Relaxed point defects in MgCdTeSe (R3m)

Each is one defect in a periodic cell, named by the atoms that it adds and removes. Nearby atoms may have rearranged, and its site needn't be the most stable one. Unless it was free, the lattice is the bulk crystal's, which may come from another functional.

One interstitial Cd atom (Cd24Mg23Se23Te23, charge +2), relaxed in r2SCAN+rVV10:
93
Lattice="0 2.5453 14.4372 13.2259 -2.5453 7.2186 11.0216 11.454 0" pbc="T T T"
Mg 0.109 0.059 0.078
Se 6.603 6.347 0.663
Cd 4.412 2.547 3.312
Cd 8.828 2.549 3.288
Cd 6.613 6.332 3.316
Cd 11.036 6.325 3.321
Cd 13.255 10.185 3.322
Te 2.213 1.266 4.423
Te 6.63 1.3 4.44
Te 4.399 5.086 4.411
Te 8.82 5.082 4.413
Te 13.237 5.082 4.44
Te 11.06 8.88 4.416
Te 15.435 8.873 4.439
Mg 2.217 1.266 7.205
Mg 6.602 1.293 7.236
Mg 15.451 1.284 7.241
Mg 4.433 5.108 7.184
Mg 8.82 5.076 7.19
Mg 13.231 5.093 7.23
Mg 11.045 8.906 7.208
Mg 15.425 8.917 7.235
Mg 11.024 1.298 7.256
Mg 17.626 5.085 7.262
Mg 19.743 8.971 7.305
Se 8.821 7.64 7.818
Se 8.811 0.033 7.888
Se 13.236 0.027 7.884
Se 6.614 3.832 7.878
Se 11.022 3.837 7.883
Se 15.429 3.82 7.881
Se 13.233 7.641 7.873
Se 17.614 7.631 7.895
Se 22.051 7.64 7.911
Se 11.022 11.456 7.866
Se 15.432 11.456 7.866
Cd 2.437 3.961 10.4
Cd 8.811 7.36 10.413
Cd 8.79 0.026 10.54
Cd 13.259 0.017 10.535
Cd 6.615 3.819 10.528
Cd 11.031 3.822 10.53
Cd 15.426 3.82 10.529
Cd 13.243 7.63 10.515
Cd 17.599 7.64 10.548
Cd 11.121 11.397 10.489
Cd 15.44 11.429 10.506
Cd 22.044 7.638 10.754
Te 4.416 2.516 11.628
Te 8.821 2.565 11.641
Te 13.225 2.551 11.642
Te 19.797 6.336 11.635
Te 8.823 10.044 11.627
Te 17.637 10.179 11.65
Te 22.046 10.236 11.637
Te 15.417 6.349 11.658
Te 6.574 6.362 11.656
Te 11.043 6.368 11.656
Te 13.26 10.159 11.675
Mg 4.414 2.567 14.411
Mg 8.832 2.56 14.42
Mg 13.226 2.564 14.42
Mg 11.029 6.351 14.45
Mg 15.434 6.359 14.444
Mg 19.824 6.361 14.427
Mg 17.637 10.17 14.432
Mg 22.051 10.189 14.427
Mg 6.62 6.349 14.452
Mg 8.827 10.068 14.52
Mg 13.252 10.172 14.469
Se 6.62 1.276 15.039
Se 15.438 1.279 15.028
Se 11.028 1.272 15.093
Se 4.417 5.088 15.096
Se 8.826 5.089 15.084
Se 13.228 5.091 15.092
Se 17.635 5.093 15.098
Se 11.052 8.893 15.105
Se 15.448 8.901 15.097
Se 19.855 8.911 15.09
Se 13.265 12.72 15.106
Cd 6.383 1.415 17.633
Cd 11.028 1.381 17.714
Cd 13.215 5.105 17.732
Cd 17.611 5.097 17.74
Cd 15.43 8.884 17.736
Cd 19.752 8.855 17.715
Te 13.352 0.063 18.843
Te 19.724 11.521 18.848
Te 15.406 3.835 18.88
Te 11.021 3.853 18.9
Te 17.613 7.619 18.905
Cd 22.047 10.182 19.64

One interstitial Mg atom (Cd23Mg24Se23Te23, charge +2), relaxed in r2SCAN+rVV10:
93
Lattice="0 2.5453 14.4372 13.2259 -2.5453 7.2186 11.0216 11.454 0" pbc="T T T"
Mg 0.129 0.072 0.093
Se 6.6 6.347 0.673
Cd 4.411 2.552 3.314
Cd 8.824 2.562 3.299
Cd 6.61 6.328 3.329
Cd 11.04 6.323 3.328
Cd 13.268 10.192 3.327
Te 2.215 1.273 4.428
Te 6.635 1.301 4.447
Te 4.4 5.085 4.426
Te 8.823 5.089 4.431
Te 13.245 5.088 4.448
Te 11.072 8.884 4.406
Te 15.446 8.878 4.455
Mg 2.223 1.271 7.21
Mg 6.6 1.298 7.242
Mg 15.453 1.291 7.246
Mg 4.426 5.105 7.205
Mg 8.823 5.088 7.214
Mg 13.23 5.096 7.238
Mg 11.043 8.907 7.212
Mg 15.418 8.92 7.248
Mg 11.024 1.302 7.254
Mg 17.624 5.086 7.265
Mg 19.725 8.982 7.319
Se 22.053 7.642 7.849
Se 8.812 0.036 7.89
Se 13.236 0.034 7.886
Se 6.616 3.836 7.886
Se 11.023 3.837 7.887
Se 15.429 3.825 7.888
Se 13.228 7.642 7.881
Se 17.611 7.632 7.898
Se 8.826 7.653 7.856
Se 11.024 11.46 7.871
Se 15.435 11.459 7.876
Cd 2.393 3.929 10.449
Cd 8.788 0.027 10.545
Cd 13.259 0.029 10.54
Cd 6.624 3.822 10.53
Cd 11.029 3.821 10.533
Cd 15.432 3.824 10.537
Cd 8.829 7.431 10.464
Cd 13.251 7.627 10.526
Cd 11.132 11.395 10.49
Cd 15.447 11.441 10.515
Cd 17.597 7.643 10.553
Cd 22.052 7.635 10.712
Te 4.424 2.521 11.649
Te 8.82 2.564 11.65
Te 19.805 6.343 11.626
Te 22.047 10.23 11.622
Te 13.226 2.561 11.652
Te 6.589 6.37 11.666
Te 11.055 6.371 11.671
Te 15.424 6.354 11.671
Te 8.826 10.121 11.655
Te 13.271 10.16 11.684
Te 17.633 10.182 11.656
Mg 4.431 2.561 14.437
Mg 8.832 2.565 14.429
Mg 13.235 2.567 14.431
Mg 19.833 6.361 14.432
Mg 17.635 10.175 14.439
Mg 22.053 10.188 14.422
Mg 6.619 6.347 14.462
Mg 11.035 6.346 14.464
Mg 15.441 6.363 14.457
Mg 8.826 10.049 14.541
Mg 13.252 10.171 14.474
Se 6.636 1.272 15.073
Se 11.032 1.271 15.09
Se 15.434 1.275 15.067
Se 4.416 5.088 15.101
Se 8.827 5.093 15.097
Se 13.238 5.093 15.103
Se 17.644 5.095 15.104
Se 11.054 8.892 15.111
Se 15.448 8.905 15.105
Se 19.857 8.913 15.095
Se 13.27 12.719 15.11
Cd 6.445 1.388 17.679
Cd 11.029 1.392 17.706
Cd 13.229 5.112 17.742
Cd 17.63 5.089 17.744
Cd 15.427 8.898 17.744
Cd 19.745 8.851 17.714
Te 13.291 0.034 18.866
Te 15.415 3.837 18.885
Te 11.024 3.862 18.9
Te 17.604 7.612 18.91
Te 19.791 11.488 18.871
Mg 22.052 10.186 19.705

One Mg vacancy (Cd23Mg22Se23Te23, charge -2), relaxed in r2SCAN+rVV10:
91
Lattice="0 2.5453 14.4372 13.2259 -2.5453 7.2186 11.0216 11.454 0" pbc="T T T"
Se 6.585 6.325 0.662
Cd 13.232 10.189 3.167
Cd 4.369 2.524 3.294
Cd 8.834 2.535 3.314
Cd 6.601 6.376 3.317
Cd 11.02 6.426 3.3
Te 2.167 1.255 4.405
Te 6.599 1.281 4.409
Te 4.396 5.081 4.424
Te 8.822 5.1 4.409
Te 13.214 5.102 4.412
Te 15.41 8.931 4.433
Te 11.022 8.965 4.408
Mg 2.194 1.285 7.184
Mg 6.629 1.265 7.208
Mg 11.079 1.288 7.231
Mg 15.375 1.293 7.233
Mg 4.396 5.076 7.221
Mg 8.809 5.11 7.203
Mg 13.222 5.099 7.209
Mg 17.644 5.112 7.217
Mg 11.013 8.94 7.189
Mg 15.409 8.923 7.21
Mg 19.853 8.86 7.234
Se 13.228 0.094 7.818
Se 21.957 7.589 7.822
Se 8.821 0.005 7.862
Se 6.616 3.82 7.867
Se 11 3.863 7.877
Se 15.444 3.864 7.878
Se 13.205 7.646 7.867
Se 8.81 7.651 7.865
Se 17.59 7.65 7.885
Se 11.022 11.471 7.891
Se 15.427 11.47 7.873
Cd 13.231 0.006 10.388
Cd 22.042 7.642 10.393
Cd 8.859 -0.02 10.515
Cd 6.601 3.804 10.534
Cd 11.037 3.814 10.535
Cd 15.409 3.817 10.535
Cd 17.647 7.634 10.539
Cd 8.821 7.669 10.527
Cd 13.212 7.672 10.526
Cd 15.409 11.475 10.542
Cd 2.029 3.719 10.572
Cd 11.015 11.656 10.565
Te 8.823 2.536 11.643
Te 4.376 2.573 11.625
Te 6.622 6.364 11.634
Te 11.018 6.364 11.645
Te 15.418 6.372 11.638
Te 8.848 10.202 11.63
Te 13.192 10.209 11.625
Te 17.637 10.196 11.629
Te 22.081 10.165 11.62
Te 13.224 2.522 11.658
Te 19.857 6.375 11.654
Mg 4.395 2.49 14.448
Mg 8.854 2.544 14.444
Mg 13.229 2.547 14.438
Mg 6.589 6.339 14.437
Mg 11.023 6.394 14.443
Mg 15.431 6.352 14.432
Mg 19.83 6.373 14.429
Mg 13.266 10.231 14.447
Mg 17.64 10.19 14.427
Mg 22.058 10.191 14.399
Mg 8.771 10.223 14.453
Se 13.302 12.688 15.034
Se 6.661 1.278 15.088
Se 11.043 1.268 15.114
Se 15.423 1.273 15.114
Se 4.399 5.083 15.08
Se 8.821 5.098 15.086
Se 13.221 5.098 15.106
Se 17.637 5.08 15.092
Se 11.021 8.924 15.085
Se 15.459 8.878 15.097
Se 19.847 8.917 15.092
Cd 6.623 1.255 17.749
Cd 11.186 1.164 17.793
Cd 13.218 5.075 17.778
Cd 17.611 5.074 17.757
Cd 15.432 8.932 17.756
Cd 19.86 8.925 17.762
Te 11.014 3.776 18.847
Te 15.424 3.78 18.848
Te 19.861 11.475 18.849
Te 17.641 7.637 18.853
Te 13.224 0 19.2
